Relaxed surfaces of Sm2C3N6 (R-3c)

Miller indices refer to the conventional cell with roughly a = 6.5 Å, c = 30.0 Å. A slab's termination, or an adsorbate's site, needn't be the most stable one. Unless it was free, the lattice is the bulk crystal's, which may come from another functional.

A (01-12) slab (12 C, 24 N and 8 Sm atoms), relaxed in r2SCAN:
44
Lattice="6.6683 0 0 0 10.7146 0 0 0 25.1463" pbc="T T F"
N 3.905 4.469 7.865
N 6.098 9.827 7.865
C 5.719 0.135 8.377
C 4.284 5.492 8.377
N 5.339 1.19 8.925
N 4.663 6.548 8.925
Sm 3.437 2.544 9.053
Sm 6.565 7.902 9.053
N 1.926 0.796 9.785
C 1.398 4.931 9.848
N 1.408 6.154 9.785
C 1.936 10.288 9.848
N 1.428 3.71 9.914
N 1.906 9.067 9.914
Sm 0.024 1.973 10.776
Sm 3.311 7.33 10.776
N 4.651 3.276 10.914
N 5.352 8.633 10.914
C 4.274 4.291 11.495
C 5.729 9.648 11.495
N 3.883 5.302 12.049
N 6.12 10.659 12.049
N 0.549 2.47 13.097
N 2.785 7.827 13.097
C 0.939 3.481 13.651
C 2.395 8.839 13.651
N 1.317 4.496 14.232
N 2.018 9.853 14.232
Sm 6.645 0.442 14.371
Sm 3.358 5.799 14.371
N 4.762 4.062 15.232
N 5.24 9.419 15.232
C 4.732 2.841 15.298
C 5.27 8.198 15.298
N 4.742 1.618 15.362
N 5.26 6.975 15.362
Sm 0.103 5.227 16.094
Sm 3.231 10.585 16.094
N 1.329 1.224 16.222
N 2.005 6.582 16.222
C 0.95 2.28 16.769
C 2.385 7.637 16.769
N 0.571 3.302 17.281
N 2.764 8.66 17.281

A (11-20) slab (24 C, 48 N and 16 Sm atoms), relaxed in r2SCAN:
88
Lattice="10.7146 0 0 -4.1501 10.7785 0 0 0 28.3468" pbc="T T F"
N 0.781 7.937 7.787
C -0.434 8.084 7.782
N -1.649 8.231 7.787
N 3.328 1.85 8.088
N -0.045 3.539 8.088
C 2.359 1.216 8.425
C 0.923 4.174 8.425
N 1.346 0.587 8.792
N 1.936 4.803 8.792
Sm 2.291 7.1 9.165
Sm -3.159 9.068 9.165
Sm 10.048 1.717 9.317
Sm 3.949 3.672 9.317
N 4.595 6.029 9.361
N 5.251 10.139 9.361
C 5.545 6.595 9.896
C 4.302 9.573 9.896
N 6.488 7.185 10.412
N 3.358 8.982 10.412
N 8.221 2.622 10.642
C 6.998 2.695 10.63
N 5.776 2.768 10.642
N 0.424 2.579 11.246
N 2.858 2.81 11.246
N 1.152 7.123 11.226
N -2.019 9.045 11.226
C 1.641 2.695 11.257
C 0.145 6.525 11.582
C -1.012 9.643 11.582
N -0.865 5.948 11.957
N -0.003 10.219 11.957
Sm 4.594 1.727 12.532
Sm -1.312 3.662 12.532
Sm 7.765 7.163 12.469
Sm 2.081 9.005 12.469
N 6.64 0.519 13.069
N 7.357 4.87 13.069
C 7.616 1.134 13.472
C 6.38 4.255 13.472
N 8.582 1.778 13.856
N 5.415 3.611 13.856
N 3.7 8.079 13.975
C 4.923 8.084 13.962
N 6.147 8.089 13.975
N -1.658 8.079 14.372
C -0.434 8.084 14.385
N 0.79 8.089 14.372
N 3.224 1.778 14.491
N 0.058 3.611 14.491
C 2.259 1.134 14.875
C 1.023 4.255 14.875
N 1.283 0.519 15.278
N 2 4.87 15.278
Sm 9.951 1.727 15.815
Sm 4.046 3.662 15.815
Sm 2.408 7.163 15.878
Sm -3.276 9.005 15.878
N 4.492 5.948 16.39
N 5.354 10.219 16.39
C 5.502 6.525 16.765
C 4.345 9.643 16.765
N 5.781 2.579 17.101
C 6.998 2.695 17.09
N 8.215 2.81 17.101
N 6.509 7.123 17.121
N 3.338 9.045 17.121
N 2.864 2.622 17.704
C 1.641 2.695 17.717
N 0.419 2.768 17.704
N 1.131 7.185 17.935
N -1.999 8.982 17.935
C 0.187 6.595 18.451
C -1.055 9.573 18.451
Sm 4.69 1.717 19.03
Sm -1.408 3.672 19.03
N -0.762 6.029 18.986
N -0.106 10.139 18.986
Sm 7.648 7.1 19.181
Sm 2.199 9.068 19.181
N 6.703 0.587 19.555
N 7.293 4.803 19.555
C 7.716 1.216 19.922
C 6.281 4.174 19.922
N 8.685 1.85 20.259
N 5.312 3.539 20.259
N 6.138 7.937 20.56
C 4.923 8.084 20.565
N 3.709 8.231 20.56
